Relaxed structures from a DFT study of Ir(C2H5)(CO)3 adsorbed on Ir(111)

They can include metastable forms and reference structures, such as a clean host or a free molecule. Learned potentials proposed many of the starting structures, and made any amorphous part.

A slab (C5H5Ir97O3), relaxed in rev-vdW-DF2 with the first 64 atoms held:
110
Lattice="10.9144 0 0 -5.4572 9.4522 0 0 0 30" pbc="T T F"
Ir 1.364 0.788 6
Ir 4.093 0.788 6
Ir 6.822 0.788 6
Ir 9.55 0.788 6
Ir 0 3.151 6
Ir 2.729 3.151 6
Ir 5.457 3.151 6
Ir 8.186 3.151 6
Ir -1.364 5.514 6
Ir 1.364 5.514 6
Ir 4.093 5.514 6
Ir 6.822 5.514 6
Ir -2.729 7.877 6
Ir 0 7.877 6
Ir 2.729 7.877 6
Ir 5.457 7.877 6
Ir 0 0 8.228
Ir 2.729 0 8.228
Ir 5.457 0 8.228
Ir 8.186 0 8.228
Ir -1.364 2.363 8.228
Ir 1.364 2.363 8.228
Ir 4.093 2.363 8.228
Ir 6.822 2.363 8.228
Ir -2.729 4.726 8.228
Ir 0 4.726 8.228
Ir 2.729 4.726 8.228
Ir 5.457 4.726 8.228
Ir -4.093 7.089 8.228
Ir -1.364 7.089 8.228
Ir 1.364 7.089 8.228
Ir 4.093 7.089 8.228
Ir 0 1.575 10.456
Ir 2.729 1.575 10.456
Ir 5.457 1.575 10.456
Ir 8.186 1.575 10.456
Ir -1.364 3.938 10.456
Ir 1.364 3.938 10.456
Ir 4.093 3.938 10.456
Ir 6.822 3.938 10.456
Ir -2.729 6.301 10.456
Ir 0 6.301 10.456
Ir 2.729 6.301 10.456
Ir 5.457 6.301 10.456
Ir -4.093 8.665 10.456
Ir -1.364 8.665 10.456
Ir 1.364 8.665 10.456
Ir 4.093 8.665 10.456
Ir 1.364 0.788 12.684
Ir 4.093 0.788 12.684
Ir 6.822 0.788 12.684
Ir 9.55 0.788 12.684
Ir 0 3.151 12.684
Ir 2.729 3.151 12.684
Ir 5.457 3.151 12.684
Ir 8.186 3.151 12.684
Ir -1.364 5.514 12.684
Ir 1.364 5.514 12.684
Ir 4.093 5.514 12.684
Ir 6.822 5.514 12.684
Ir -2.729 7.877 12.684
Ir 0 7.877 12.684
Ir 2.729 7.877 12.684
Ir 5.457 7.877 12.684
Ir 2.737 0.007 14.894
Ir 5.466 0.021 14.914
Ir 8.187 0.01 14.897
Ir -1.363 2.371 14.877
Ir 1.378 2.365 14.897
Ir 4.118 2.385 14.941
Ir 6.828 2.372 14.912
Ir 0 4.723 14.901
Ir 2.743 4.719 14.9
Ir 5.465 4.707 14.937
Ir 8.17 4.71 14.919
Ir -1.368 7.086 14.896
Ir 1.37 7.095 14.895
Ir 4.1 7.075 14.901
Ir 6.821 7.072 14.896
Ir -5.453 9.451 14.888
Ir 2.716 1.55 17.073
Ir 5.438 1.537 17.108
Ir 8.267 1.535 17.108
Ir 0.013 1.566 17.074
Ir -1.325 3.935 17.069
Ir 1.341 3.932 17.068
Ir -2.714 6.316 17.074
Ir 0.006 6.298 17.076
Ir 2.719 6.33 17.069
Ir 5.475 6.33 17.076
Ir -1.357 8.649 17.08
Ir 1.376 8.643 17.077
Ir -4.08 8.66 17.077
Ir 4.117 8.658 17.075
Ir 6.86 3.946 17.302
Ir 4.056 3.952 17.302
C 3.837 4.189 19.118
Ir 6.785 1.922 19.277
C 7.055 3.983 19.264
H 2.692 9.145 19.744
H 9.641 1.656 20.22
O 7.302 4.679 20.189
O 3.688 4.367 20.251
C 7.805 0.48 20.43
C 5.487 1.845 20.611
C 8.963 1.285 21.004
H 7.179 0.029 21.21
O 4.661 1.686 21.402
H 8.63 2.136 21.618
H 9.556 0.626 21.665

A slab (C5H5Ir97O3), relaxed in rev-vdW-DF2 with the first 64 atoms held:
110
Lattice="10.9144 0 0 -5.4572 9.4522 0 0 0 30" pbc="T T F"
Ir 1.364 0.788 6
Ir 4.093 0.788 6
Ir 6.822 0.788 6
Ir 9.55 0.788 6
Ir 0 3.151 6
Ir 2.729 3.151 6
Ir 5.457 3.151 6
Ir 8.186 3.151 6
Ir -1.364 5.514 6
Ir 1.364 5.514 6
Ir 4.093 5.514 6
Ir 6.822 5.514 6
Ir -2.729 7.877 6
Ir 0 7.877 6
Ir 2.729 7.877 6
Ir 5.457 7.877 6
Ir 0 0 8.228
Ir 2.729 0 8.228
Ir 5.457 0 8.228
Ir 8.186 0 8.228
Ir -1.364 2.363 8.228
Ir 1.364 2.363 8.228
Ir 4.093 2.363 8.228
Ir 6.822 2.363 8.228
Ir -2.729 4.726 8.228
Ir 0 4.726 8.228
Ir 2.729 4.726 8.228
Ir 5.457 4.726 8.228
Ir -4.093 7.089 8.228
Ir -1.364 7.089 8.228
Ir 1.364 7.089 8.228
Ir 4.093 7.089 8.228
Ir 0 1.575 10.456
Ir 2.729 1.575 10.456
Ir 5.457 1.575 10.456
Ir 8.186 1.575 10.456
Ir -1.364 3.938 10.456
Ir 1.364 3.938 10.456
Ir 4.093 3.938 10.456
Ir 6.822 3.938 10.456
Ir -2.729 6.301 10.456
Ir 0 6.301 10.456
Ir 2.729 6.301 10.456
Ir 5.457 6.301 10.456
Ir -4.093 8.665 10.456
Ir -1.364 8.665 10.456
Ir 1.364 8.665 10.456
Ir 4.093 8.665 10.456
Ir 1.364 0.788 12.684
Ir 4.093 0.788 12.684
Ir 6.822 0.788 12.684
Ir 9.55 0.788 12.684
Ir 0 3.151 12.684
Ir 2.729 3.151 12.684
Ir 5.457 3.151 12.684
Ir 8.186 3.151 12.684
Ir -1.364 5.514 12.684
Ir 1.364 5.514 12.684
Ir 4.093 5.514 12.684
Ir 6.822 5.514 12.684
Ir -2.729 7.877 12.684
Ir 0 7.877 12.684
Ir 2.729 7.877 12.684
Ir 5.457 7.877 12.684
Ir -1.36 2.356 14.89
Ir 1.371 2.362 14.894
Ir 4.098 2.38 14.9
Ir 6.823 2.365 14.897
Ir 0.011 4.721 14.889
Ir 8.185 4.723 14.889
Ir 2.741 4.755 14.936
Ir 5.458 4.756 14.932
Ir -1.361 7.087 14.9
Ir 1.384 7.083 14.914
Ir 4.094 7.09 14.92
Ir 6.809 7.079 14.914
Ir -2.732 9.445 14.891
Ir 0.01 9.448 14.893
Ir 2.737 9.435 14.899
Ir 5.457 9.432 14.901
Ir 0.008 1.565 17.079
Ir 2.743 1.566 17.078
Ir 5.467 1.566 17.077
Ir 8.204 1.566 17.076
Ir -1.351 3.918 17.075
Ir 1.358 3.897 17.07
Ir 4.106 3.897 17.083
Ir 6.855 3.892 17.075
Ir -2.673 6.288 17.063
Ir -0.028 6.285 17.06
Ir -4.059 8.686 17.07
Ir -1.355 8.665 17.076
Ir 1.348 8.691 17.073
Ir 4.102 8.707 17.107
Ir 2.653 6.26 17.255
Ir 5.564 6.255 17.256
C 2.157 6.44 19.23
C 6.049 6.397 19.232
Ir 4.108 7.053 19.347
O 1.245 6.216 19.946
O 6.949 6.15 19.956
H 4.957 4.03 20.165
H 3.171 4.053 20.167
C 4.124 8.445 20.572
C 4.069 4.327 20.743
C 4.088 5.79 21.133
O 4.132 9.35 21.291
H 4.063 3.71 21.661
H 4.989 6.047 21.704
H 3.197 6.071 21.707

A slab (C5H5Ir97O3), relaxed in rev-vdW-DF2 with the first 64 atoms held:
110
Lattice="10.9144 0 0 -5.4572 9.4522 0 0 0 30" pbc="T T F"
Ir 1.364 0.788 6
Ir 4.093 0.788 6
Ir 6.822 0.788 6
Ir 9.55 0.788 6
Ir 0 3.151 6
Ir 2.729 3.151 6
Ir 5.457 3.151 6
Ir 8.186 3.151 6
Ir -1.364 5.514 6
Ir 1.364 5.514 6
Ir 4.093 5.514 6
Ir 6.822 5.514 6
Ir -2.729 7.877 6
Ir 0 7.877 6
Ir 2.729 7.877 6
Ir 5.457 7.877 6
Ir 0 0 8.228
Ir 2.729 0 8.228
Ir 5.457 0 8.228
Ir 8.186 0 8.228
Ir -1.364 2.363 8.228
Ir 1.364 2.363 8.228
Ir 4.093 2.363 8.228
Ir 6.822 2.363 8.228
Ir -2.729 4.726 8.228
Ir 0 4.726 8.228
Ir 2.729 4.726 8.228
Ir 5.457 4.726 8.228
Ir -4.093 7.089 8.228
Ir -1.364 7.089 8.228
Ir 1.364 7.089 8.228
Ir 4.093 7.089 8.228
Ir 0 1.575 10.456
Ir 2.729 1.575 10.456
Ir 5.457 1.575 10.456
Ir 8.186 1.575 10.456
Ir -1.364 3.938 10.456
Ir 1.364 3.938 10.456
Ir 4.093 3.938 10.456
Ir 6.822 3.938 10.456
Ir -2.729 6.301 10.456
Ir 0 6.301 10.456
Ir 2.729 6.301 10.456
Ir 5.457 6.301 10.456
Ir -4.093 8.665 10.456
Ir -1.364 8.665 10.456
Ir 1.364 8.665 10.456
Ir 4.093 8.665 10.456
Ir 1.364 0.788 12.684
Ir 4.093 0.788 12.684
Ir 6.822 0.788 12.684
Ir 9.55 0.788 12.684
Ir 0 3.151 12.684
Ir 2.729 3.151 12.684
Ir 5.457 3.151 12.684
Ir 8.186 3.151 12.684
Ir -1.364 5.514 12.684
Ir 1.364 5.514 12.684
Ir 4.093 5.514 12.684
Ir 6.822 5.514 12.684
Ir -2.729 7.877 12.684
Ir 0 7.877 12.684
Ir 2.729 7.877 12.684
Ir 5.457 7.877 12.684
Ir 0.009 0.029 14.922
Ir 2.733 0.008 14.888
Ir 5.467 0.002 14.887
Ir 8.202 0.014 14.898
Ir -1.344 2.372 14.911
Ir 1.353 2.368 14.93
Ir 4.091 2.367 14.889
Ir 6.841 2.364 14.896
Ir -2.698 4.711 14.925
Ir 0.002 4.701 14.927
Ir 2.706 4.705 14.932
Ir 5.457 4.723 14.893
Ir -4.091 7.088 14.887
Ir -1.353 7.081 14.886
Ir 1.372 7.079 14.89
Ir 4.093 7.087 14.889
Ir 2.807 1.551 17.069
Ir 5.482 1.568 17.076
Ir 8.181 1.561 17.08
Ir 4.131 3.932 17.076
Ir 6.803 3.936 17.069
Ir -2.74 6.341 17.051
Ir 2.75 6.315 17.073
Ir 5.461 6.298 17.069
Ir 0.029 6.352 17.063
Ir -4.055 8.617 17.052
Ir 4.094 8.64 17.067
Ir -1.334 8.664 17.071
Ir 1.383 8.667 17.076
Ir 0.074 1.438 17.241
Ir 1.428 3.96 17.298
Ir -1.449 4.051 17.258
C 0.509 1.098 19.274
Ir -0.35 2.924 19.308
C 1.474 3.987 19.254
C -1.526 4.574 19.276
O 0.925 0.227 19.952
O -2.068 5.359 19.972
O 2.04 4.318 20.238
H 9.193 1.083 20.708
H 8.286 2.633 20.705
C 9.281 2.175 20.781
C -0.881 2.619 22.031
H 0.116 2.162 22.113
H -0.785 3.712 22.105
H 9.464 2.293 22.923

A slab (C5H5Ir97O3), relaxed in rev-vdW-DF2 with the first 64 atoms held:
110
Lattice="10.9144 0 0 -5.4572 9.4522 0 0 0 30" pbc="T T F"
Ir 1.364 0.788 6
Ir 4.093 0.788 6
Ir 6.822 0.788 6
Ir 9.55 0.788 6
Ir 0 3.151 6
Ir 2.729 3.151 6
Ir 5.457 3.151 6
Ir 8.186 3.151 6
Ir -1.364 5.514 6
Ir 1.364 5.514 6
Ir 4.093 5.514 6
Ir 6.822 5.514 6
Ir -2.729 7.877 6
Ir 0 7.877 6
Ir 2.729 7.877 6
Ir 5.457 7.877 6
Ir 0 0 8.228
Ir 2.729 0 8.228
Ir 5.457 0 8.228
Ir 8.186 0 8.228
Ir -1.364 2.363 8.228
Ir 1.364 2.363 8.228
Ir 4.093 2.363 8.228
Ir 6.822 2.363 8.228
Ir -2.729 4.726 8.228
Ir 0 4.726 8.228
Ir 2.729 4.726 8.228
Ir 5.457 4.726 8.228
Ir -4.093 7.089 8.228
Ir -1.364 7.089 8.228
Ir 1.364 7.089 8.228
Ir 4.093 7.089 8.228
Ir 0 1.575 10.456
Ir 2.729 1.575 10.456
Ir 5.457 1.575 10.456
Ir 8.186 1.575 10.456
Ir -1.364 3.938 10.456
Ir 1.364 3.938 10.456
Ir 4.093 3.938 10.456
Ir 6.822 3.938 10.456
Ir -2.729 6.301 10.456
Ir 0 6.301 10.456
Ir 2.729 6.301 10.456
Ir 5.457 6.301 10.456
Ir -4.093 8.665 10.456
Ir -1.364 8.665 10.456
Ir 1.364 8.665 10.456
Ir 4.093 8.665 10.456
Ir 1.364 0.788 12.684
Ir 4.093 0.788 12.684
Ir 6.822 0.788 12.684
Ir 9.55 0.788 12.684
Ir 0 3.151 12.684
Ir 2.729 3.151 12.684
Ir 5.457 3.151 12.684
Ir 8.186 3.151 12.684
Ir -1.364 5.514 12.684
Ir 1.364 5.514 12.684
Ir 4.093 5.514 12.684
Ir 6.822 5.514 12.684
Ir -2.729 7.877 12.684
Ir 0 7.877 12.684
Ir 2.729 7.877 12.684
Ir 5.457 7.877 12.684
Ir 2.747 0 14.899
Ir 4.107 2.349 14.913
Ir 6.802 2.338 14.937
Ir 9.538 2.35 14.901
Ir 1.372 2.357 14.893
Ir -2.725 4.721 14.894
Ir 0.003 4.732 14.891
Ir 2.731 4.725 14.9
Ir 5.467 4.719 14.89
Ir -4.085 7.09 14.89
Ir -1.349 7.1 14.902
Ir 1.366 7.104 14.913
Ir 4.096 7.092 14.89
Ir -0.001 9.45 14.916
Ir 2.703 9.437 14.933
Ir 5.457 9.45 14.897
Ir 0.012 1.572 17.077
Ir 2.697 1.575 17.072
Ir 8.229 1.584 17.085
Ir -1.349 3.93 17.079
Ir 1.368 3.929 17.075
Ir 4.092 3.971 17.06
Ir 6.855 3.965 17.071
Ir -2.715 6.301 17.08
Ir -0.004 6.261 17.068
Ir 2.769 6.26 17.062
Ir 5.483 6.3 17.076
Ir -1.39 8.639 17.113
Ir -4.074 8.653 17.076
Ir 4.149 8.659 17.076
Ir 5.453 1.659 17.248
Ir 1.457 8.597 17.245
C 5.032 2.008 19.221
C 1.546 8.038 19.222
Ir 5.574 0.037 19.358
O 4.725 2.916 19.911
O 2.19 7.295 19.88
H 7.794 0.872 20.49
C -1.084 8.859 20.625
C 6.827 0.759 21.006
H 6.433 1.751 21.253
O -1.888 8.44 21.342
H 1.801 8.322 22.021
C 1.481 9.348 22.242
H 0.535 9.308 22.799
H 7.694 0.335 22.917

A slab (C5H5Ir97O3), relaxed in rev-vdW-DF2 with the first 64 atoms held:
110
Lattice="10.9144 0 0 -5.4572 9.4522 0 0 0 30" pbc="T T F"
Ir 1.364 0.788 6
Ir 4.093 0.788 6
Ir 6.822 0.788 6
Ir 9.55 0.788 6
Ir 0 3.151 6
Ir 2.729 3.151 6
Ir 5.457 3.151 6
Ir 8.186 3.151 6
Ir -1.364 5.514 6
Ir 1.364 5.514 6
Ir 4.093 5.514 6
Ir 6.822 5.514 6
Ir -2.729 7.877 6
Ir 0 7.877 6
Ir 2.729 7.877 6
Ir 5.457 7.877 6
Ir 0 0 8.228
Ir 2.729 0 8.228
Ir 5.457 0 8.228
Ir 8.186 0 8.228
Ir -1.364 2.363 8.228
Ir 1.364 2.363 8.228
Ir 4.093 2.363 8.228
Ir 6.822 2.363 8.228
Ir -2.729 4.726 8.228
Ir 0 4.726 8.228
Ir 2.729 4.726 8.228
Ir 5.457 4.726 8.228
Ir -4.093 7.089 8.228
Ir -1.364 7.089 8.228
Ir 1.364 7.089 8.228
Ir 4.093 7.089 8.228
Ir 0 1.575 10.456
Ir 2.729 1.575 10.456
Ir 5.457 1.575 10.456
Ir 8.186 1.575 10.456
Ir -1.364 3.938 10.456
Ir 1.364 3.938 10.456
Ir 4.093 3.938 10.456
Ir 6.822 3.938 10.456
Ir -2.729 6.301 10.456
Ir 0 6.301 10.456
Ir 2.729 6.301 10.456
Ir 5.457 6.301 10.456
Ir -4.093 8.665 10.456
Ir -1.364 8.665 10.456
Ir 1.364 8.665 10.456
Ir 4.093 8.665 10.456
Ir 1.364 0.788 12.684
Ir 4.093 0.788 12.684
Ir 6.822 0.788 12.684
Ir 9.55 0.788 12.684
Ir 0 3.151 12.684
Ir 2.729 3.151 12.684
Ir 5.457 3.151 12.684
Ir 8.186 3.151 12.684
Ir -1.364 5.514 12.684
Ir 1.364 5.514 12.684
Ir 4.093 5.514 12.684
Ir 6.822 5.514 12.684
Ir -2.729 7.877 12.684
Ir 0 7.877 12.684
Ir 2.729 7.877 12.684
Ir 5.457 7.877 12.684
Ir 1.363 2.364 14.891
Ir 4.095 2.37 14.898
Ir 6.823 2.358 14.897
Ir 9.548 2.353 14.892
Ir 0.007 4.732 14.895
Ir 2.738 4.746 14.911
Ir 5.461 4.74 14.908
Ir 8.18 4.729 14.89
Ir -1.361 7.09 14.896
Ir 1.382 7.096 14.915
Ir 4.109 7.088 14.932
Ir 6.808 7.081 14.91
Ir -2.731 9.446 14.9
Ir 0.017 9.441 14.916
Ir 2.73 9.43 14.925
Ir 5.46 9.443 14.879
Ir 0.005 1.571 17.072
Ir 2.727 1.571 17.079
Ir 5.444 1.601 17.069
Ir 8.2 1.601 17.073
Ir -1.352 3.93 17.08
Ir 1.364 3.927 17.074
Ir 4.075 3.918 17.07
Ir 6.853 3.905 17.071
Ir -2.692 6.291 17.069
Ir -0.016 6.277 17.072
Ir 2.736 6.269 17.12
Ir -4.095 8.679 17.071
Ir -1.398 8.661 17.069
Ir 4.107 8.694 17.122
Ir 5.494 6.279 17.33
Ir 1.315 8.693 17.259
C 5.72 6.008 19.139
C 1.092 8.775 19.239
Ir 2.828 7.748 19.308
H 5.235 8.635 19.949
H 9.097 1.125 20.142
O 0.393 9.211 20.09
O 5.897 5.797 20.264
C 4.333 8.546 20.573
C 2.37 6.582 20.679
C 9.268 0.456 21
H 4.548 7.894 21.428
O 2.098 5.797 21.483
H 8.339 0.39 21.585
H 10.028 0.94 21.642

A slab (C5H5Ir97O3), relaxed in rev-vdW-DF2 with the first 64 atoms held:
110
Lattice="10.9144 0 0 -5.4572 9.4522 0 0 0 30" pbc="T T F"
Ir 1.364 0.788 6
Ir 4.093 0.788 6
Ir 6.822 0.788 6
Ir 9.55 0.788 6
Ir 0 3.151 6
Ir 2.729 3.151 6
Ir 5.457 3.151 6
Ir 8.186 3.151 6
Ir -1.364 5.514 6
Ir 1.364 5.514 6
Ir 4.093 5.514 6
Ir 6.822 5.514 6
Ir -2.729 7.877 6
Ir 0 7.877 6
Ir 2.729 7.877 6
Ir 5.457 7.877 6
Ir 0 0 8.228
Ir 2.729 0 8.228
Ir 5.457 0 8.228
Ir 8.186 0 8.228
Ir -1.364 2.363 8.228
Ir 1.364 2.363 8.228
Ir 4.093 2.363 8.228
Ir 6.822 2.363 8.228
Ir -2.729 4.726 8.228
Ir 0 4.726 8.228
Ir 2.729 4.726 8.228
Ir 5.457 4.726 8.228
Ir -4.093 7.089 8.228
Ir -1.364 7.089 8.228
Ir 1.364 7.089 8.228
Ir 4.093 7.089 8.228
Ir 0 1.575 10.456
Ir 2.729 1.575 10.456
Ir 5.457 1.575 10.456
Ir 8.186 1.575 10.456
Ir -1.364 3.938 10.456
Ir 1.364 3.938 10.456
Ir 4.093 3.938 10.456
Ir 6.822 3.938 10.456
Ir -2.729 6.301 10.456
Ir 0 6.301 10.456
Ir 2.729 6.301 10.456
Ir 5.457 6.301 10.456
Ir -4.093 8.665 10.456
Ir -1.364 8.665 10.456
Ir 1.364 8.665 10.456
Ir 4.093 8.665 10.456
Ir 1.364 0.788 12.684
Ir 4.093 0.788 12.684
Ir 6.822 0.788 12.684
Ir 9.55 0.788 12.684
Ir 0 3.151 12.684
Ir 2.729 3.151 12.684
Ir 5.457 3.151 12.684
Ir 8.186 3.151 12.684
Ir -1.364 5.514 12.684
Ir 1.364 5.514 12.684
Ir 4.093 5.514 12.684
Ir 6.822 5.514 12.684
Ir -2.729 7.877 12.684
Ir 0 7.877 12.684
Ir 2.729 7.877 12.684
Ir 5.457 7.877 12.684
Ir 0.004 0.021 14.915
Ir 2.721 0.01 14.9
Ir 8.195 0.002 14.891
Ir -1.335 2.357 14.92
Ir 1.365 2.372 14.939
Ir 4.077 2.36 14.907
Ir 6.827 2.362 14.894
Ir -2.72 4.719 14.897
Ir 0.015 4.705 14.913
Ir 2.708 4.71 14.925
Ir 5.446 4.719 14.892
Ir -4.094 7.101 14.891
Ir -1.363 7.082 14.891
Ir 1.368 7.076 14.893
Ir 4.092 7.087 14.899
Ir 0.003 9.45 14.891
Ir 2.797 1.539 17.075
Ir 5.477 1.568 17.076
Ir 8.16 1.564 17.073
Ir 4.142 3.942 17.075
Ir 6.827 3.939 17.076
Ir -1.409 3.956 17.073
Ir -2.73 6.298 17.074
Ir -0.014 6.335 17.071
Ir 2.75 6.323 17.072
Ir 5.467 6.294 17.075
Ir -4.08 8.622 17.07
Ir -1.345 8.646 17.07
Ir 4.085 8.64 17.073
Ir 1.372 8.662 17.076
Ir -0.053 1.552 17.302
Ir 1.372 3.98 17.387
C 1.09 4.525 19.136
C -0.275 1.595 19.228
Ir 1.845 1.963 19.365
H 5.089 1.811 19.97
H 3.538 3.845 20.008
O 9.943 1.564 20.179
O 0.87 4.955 20.196
C 2.155 0.394 20.264
C 3.299 2.914 20.551
O -3.115 8.833 20.788
C 4.568 2.149 20.882
H 5.269 2.804 21.427
H 4.38 1.267 21.51
H 2.736 3.191 21.462

A slab (C5H5Ir97O3), relaxed in rev-vdW-DF2 with the first 64 atoms held:
110
Lattice="10.9144 0 0 -5.4572 9.4522 0 0 0 30" pbc="T T F"
Ir 1.364 0.788 6
Ir 4.093 0.788 6
Ir 6.822 0.788 6
Ir 9.55 0.788 6
Ir 0 3.151 6
Ir 2.729 3.151 6
Ir 5.457 3.151 6
Ir 8.186 3.151 6
Ir -1.364 5.514 6
Ir 1.364 5.514 6
Ir 4.093 5.514 6
Ir 6.822 5.514 6
Ir -2.729 7.877 6
Ir 0 7.877 6
Ir 2.729 7.877 6
Ir 5.457 7.877 6
Ir 0 0 8.228
Ir 2.729 0 8.228
Ir 5.457 0 8.228
Ir 8.186 0 8.228
Ir -1.364 2.363 8.228
Ir 1.364 2.363 8.228
Ir 4.093 2.363 8.228
Ir 6.822 2.363 8.228
Ir -2.729 4.726 8.228
Ir 0 4.726 8.228
Ir 2.729 4.726 8.228
Ir 5.457 4.726 8.228
Ir -4.093 7.089 8.228
Ir -1.364 7.089 8.228
Ir 1.364 7.089 8.228
Ir 4.093 7.089 8.228
Ir 0 1.575 10.456
Ir 2.729 1.575 10.456
Ir 5.457 1.575 10.456
Ir 8.186 1.575 10.456
Ir -1.364 3.938 10.456
Ir 1.364 3.938 10.456
Ir 4.093 3.938 10.456
Ir 6.822 3.938 10.456
Ir -2.729 6.301 10.456
Ir 0 6.301 10.456
Ir 2.729 6.301 10.456
Ir 5.457 6.301 10.456
Ir -4.093 8.665 10.456
Ir -1.364 8.665 10.456
Ir 1.364 8.665 10.456
Ir 4.093 8.665 10.456
Ir 1.364 0.788 12.684
Ir 4.093 0.788 12.684
Ir 6.822 0.788 12.684
Ir 9.55 0.788 12.684
Ir 0 3.151 12.684
Ir 2.729 3.151 12.684
Ir 5.457 3.151 12.684
Ir 8.186 3.151 12.684
Ir -1.364 5.514 12.684
Ir 1.364 5.514 12.684
Ir 4.093 5.514 12.684
Ir 6.822 5.514 12.684
Ir -2.729 7.877 12.684
Ir 0 7.877 12.684
Ir 2.729 7.877 12.684
Ir 5.457 7.877 12.684
Ir 5.455 0.008 14.895
Ir 8.187 0.002 14.892
Ir -1.364 2.362 14.897
Ir 1.375 2.356 14.89
Ir 4.1 2.391 14.942
Ir 6.824 2.382 14.916
Ir -0.002 4.722 14.897
Ir 2.747 4.713 14.907
Ir 5.472 4.718 14.902
Ir 8.171 4.72 14.914
Ir -1.373 7.085 14.883
Ir 1.372 7.078 14.895
Ir 4.108 7.075 14.9
Ir 6.823 7.077 14.899
Ir -5.449 9.437 14.897
Ir -2.724 9.439 14.899
Ir 2.707 1.532 17.073
Ir 5.474 1.52 17.073
Ir 8.21 1.536 17.078
Ir 0.015 1.554 17.08
Ir -1.325 3.92 17.076
Ir 1.347 3.918 17.07
Ir -2.647 6.272 17.136
Ir 0.008 6.293 17.079
Ir 2.704 6.309 17.07
Ir 5.412 6.302 17.084
Ir 1.372 8.648 17.075
Ir -1.317 8.665 17.073
Ir 4.061 8.676 17.068
Ir -4.088 8.683 17.187
Ir 4.042 3.871 17.304
Ir 6.883 3.863 17.287
C -4.024 7.084 18.433
C 6.939 3.807 19.244
C 3.962 3.615 19.291
Ir 5.292 5.115 19.327
O 6.696 6.784 19.642
O 3.449 2.946 20.121
O 7.451 3.385 20.221
H 4.243 7.146 20.582
H 3.061 5.786 20.66
C 4.121 6.064 20.745
C 4.747 5.595 22.053
H 5.822 5.826 22.114
H 4.6 4.519 22.225
H 4.266 6.128 22.894
